Relaxed surfaces of CsBaI3 (Cmcm)

Miller indices refer to the conventional cell with roughly a = 5.0 Å, b = 16.0 Å, c = 12.8 Å. A slab's termination, or an adsorbate's site, needn't be the most stable one. Unless it was free, the lattice is the bulk crystal's, which may come from another functional.

A (130) slab (6 Ba, 6 Cs and 18 I atoms), relaxed in r2SCAN+rVV10:
30
Lattice="10.9086 0 0 0 12.7679 0 0 0 25.4807" pbc="T T F"
I 6.561 3.192 7.99
Cs 2.696 3.192 8.35
I 10.719 0.667 8.92
I 10.719 5.717 8.92
Ba 7.438 0.133 9.224
Ba 7.438 6.251 9.224
I 4.071 6.915 9.344
I 4.071 12.236 9.344
I 8.167 9.576 9.667
Cs 1.141 9.576 9.764
Cs 10.313 3.192 11.913
I 3.153 3.192 12.109
I 7.31 0.781 12.526
I 7.31 5.603 12.526
Ba 3.958 0 12.74
Ba 3.958 6.384 12.74
I 0.607 7.165 12.955
I 0.607 11.987 12.955
I 4.763 9.576 13.372
Cs 8.513 9.576 13.568
Cs 6.776 3.192 15.717
I 10.658 3.192 15.814
I 3.846 0.532 16.137
I 3.846 5.852 16.137
Ba 0.479 6.517 16.256
Ba 0.479 12.635 16.256
I 8.107 7.051 16.56
I 8.107 12.101 16.56
Cs 5.221 9.576 17.131
I 1.356 9.576 17.491

A (001) slab (2 Ba, 2 Cs and 6 I atoms), relaxed in r2SCAN+rVV10 with the first 5 atoms held:
10
Lattice="5.0271 0 0 2.5136 7.8826 0 0 0 26.6341" pbc="T T F"
I 2.514 2.259 10.704
Ba 0 0 11.382
I 5.027 5.624 12.06
I 5.027 1.095 14.574
Cs 2.514 3.955 14.574
I 2.514 6.927 8.153
Cs 5.027 4.168 8.492
I 5.027 5.687 17.043
Ba 5.027 0.056 17.727
I 2.514 2.185 18.453

A (021) slab (4 Ba, 4 Cs and 12 I atoms), relaxed in r2SCAN+rVV10 with the first 7 atoms held:
20
Lattice="5.0271 0 0 2.5136 15.0051 0 0 0 30.2851" pbc="T T F"
I 2.514 8.891 12.747
Ba 5.027 2.85 13.822
I 5.027 11.813 14.897
I 2.514 4.614 15.388
Cs 5.027 7.629 15.487
I 5.027 0.709 16.431
Ba 2.514 12.423 17.176
I 2.514 7.43 8.294
Cs 2.514 3.861 9.238
I 5.027 11.89 9.674
Ba 5.027 8.638 10.329
I 5.027 5.295 11.512
I 2.514 1.196 12.063
Cs 2.514 12.938 12.191
I 2.514 9.067 17.923
Cs 2.514 2.208 18.736
I 5.027 5.119 19.307
I 5.027 13.362 19.291
Ba 2.514 7.178 20.689
I 5.027 8.163 22.625

A (011) slab (6 Ba, 6 Cs and 18 I atoms), relaxed in r2SCAN+rVV10 with the first 10 atoms held:
30
Lattice="5.0271 0 0 0 20.2869 0 0 0 30.1995" pbc="T T F"
I 2.514 2.887 13.151
I 0 7.076 13.308
I 0 12.177 14.205
Ba 0 4.216 15.1
Cs 2.514 9.298 15.108
Ba 2.514 14.359 15.1
Cs 2.514 19.42 15.091
I 0 16.541 15.994
I 0 1.356 16.891
I 2.514 5.544 17.048
I 2.514 1.025 8.191
I 0 16.643 8.385
I 2.514 5.963 9.254
Ba 2.514 18.457 9.854
Cs 0 2.848 10.144
Ba 0 8.047 10.149
Cs 0 13.523 10.449
I 2.514 10.402 10.517
I 2.514 15.757 12.089
I 0 19.61 12.064
I 0 9.109 18.135
I 2.514 12.961 18.111
I 2.514 18.316 19.683
Cs 0 15.195 19.75
Ba 0 0.385 20.051
Cs 0 5.584 20.056
Ba 2.514 10.261 20.345
I 2.514 2.468 20.945
I 0 12.075 21.814
I 2.514 7.407 22.008

A (131) slab (8 Ba, 8 Cs and 24 I atoms), relaxed in r2SCAN+rVV10 with the first 13 atoms held:
40
Lattice="10.9086 0 0 3.4751 13.2746 0 0 0 29.185" pbc="T T F"
I 11.497 9.57 11.889
I 3.853 2.575 13.146
Ba 11.392 3.158 13.576
I 8.022 3.741 14.007
I 12.183 6.021 15.178
Cs 5.079 5.977 15.333
Ba 11.392 9.298 15.323
I 3.853 10.02 15.264
Cs 6.796 12.62 15.314
I 8.022 8.576 15.383
I 10.601 12.576 15.469
I 11.287 1.581 16.64
Ba 7.917 2.164 17.07
I 8.169 8.08 7.985
I 3.105 1.35 8.055
Cs 11.855 8.456 8.318
I 10.696 12.132 8.262
Cs 10.188 1.323 8.442
I 4.042 10.746 8.438
Ba 7.448 11.301 8.442
I 7.33 3.513 9.712
Ba 4.053 3.908 10.073
I 11.613 4.728 10.4
I 4.64 6.916 11.555
Cs 8.483 6.883 11.594
Cs 6.895 0.316 11.835
Ba 3.975 10.223 11.839
I 7.339 11.005 11.812
I 10.706 0.247 12.046
I 4.518 2.734 17.419
Ba 7.822 8.17 18.702
I 11.173 8.895 18.741
I 8.546 4.916 18.949
Cs 1.479 4.995 18.864
I 4.536 7.534 18.871
Cs 3.216 11.463 18.939
I 7.019 11.472 18.985
I 7.798 0.5 20.074
Ba 4.497 1.077 20.313
I 1.477 1.905 21.168

A (041) slab (6 Ba, 6 Cs and 18 I atoms), relaxed in r2SCAN+rVV10 with the first 14 atoms held:
30
Lattice="5.0271 0 0 2.5136 26.7247 0 0 0 30.5909" pbc="T T F"
I 2.514 16.832 12.435
Ba 5.027 22.95 12.911
I 5.027 2.343 13.386
Cs 5.027 6.542 13.865
I 2.514 9.436 14.718
I 5.027 13.477 14.689
Ba 5.027 16.85 14.794
I 5.027 20.223 14.898
I 2.514 24.264 14.869
Cs 2.514 0.433 15.722
I 2.514 4.632 16.201
Ba 5.027 10.75 16.677
I 2.514 16.868 17.152
Cs 2.514 21.066 17.631
I 5.027 2.241 8.725
Cs 2.514 25.281 8.892
I 2.514 22.045 10.759
Ba 2.514 2.805 11.019
I 2.514 6.134 11.167
I 5.027 26.033 11.46
Cs 2.514 12.978 12.136
I 5.027 7.766 18.264
I 5.027 0.958 18.52
Ba 5.027 4.367 18.554
I 2.514 11.657 18.817
I 5.027 23.514 19.246
Cs 2.514 8.511 20.84
I 2.514 4.779 20.861
Ba 2.514 25.326 20.899
I 5.027 26.059 22.959

A (132) slab (8 Ba, 8 Cs and 24 I atoms), relaxed in r2SCAN+rVV10:
40
Lattice="10.9086 0 0 -3.9585 14.6902 0 0 0 27.6933" pbc="T T F"
I 0.828 8.063 8.065
Cs 4.505 8.438 8.433
I -0.199 3.135 8.706
I 7.617 10.58 9.139
Ba 0.127 11.065 9.309
I 3.36 12.027 9.322
Ba 7.567 3.692 9.357
I -0.69 14.376 9.448
I 4.269 4.449 9.525
Cs 6.449 14.271 10.097
Cs 1.132 6.021 11.255
I 8.227 6.294 11.269
I 7.22 1.441 11.76
Ba 3.762 1.898 11.936
I 4.079 8.667 12.176
Ba 7.451 9.427 12.354
I -0.087 10.091 12.547
I 0.541 2.37 13.035
Cs 2.955 12.489 13.13
I 6.751 12.508 13.499
I 4.641 4.297 14.194
Cs 8.437 4.315 14.564
I -0.058 14.435 14.658
I 0.57 6.713 15.146
Ba 3.941 7.378 15.34
I 7.313 8.138 15.517
Ba 0.68 0.217 15.758
I 8.13 0.673 15.933
I 3.165 10.51 16.424
Cs -0.649 10.783 16.438
Cs 4.943 2.533 17.596
I 1.173 2.429 18.245
I 7.123 12.355 18.168
Ba 3.825 13.112 18.336
I 8.032 4.777 18.372
Ba 0.357 5.74 18.384
I 3.775 6.224 18.554
I 0.682 13.67 18.987
Cs 6.887 8.367 19.261
I -0.344 8.742 19.628
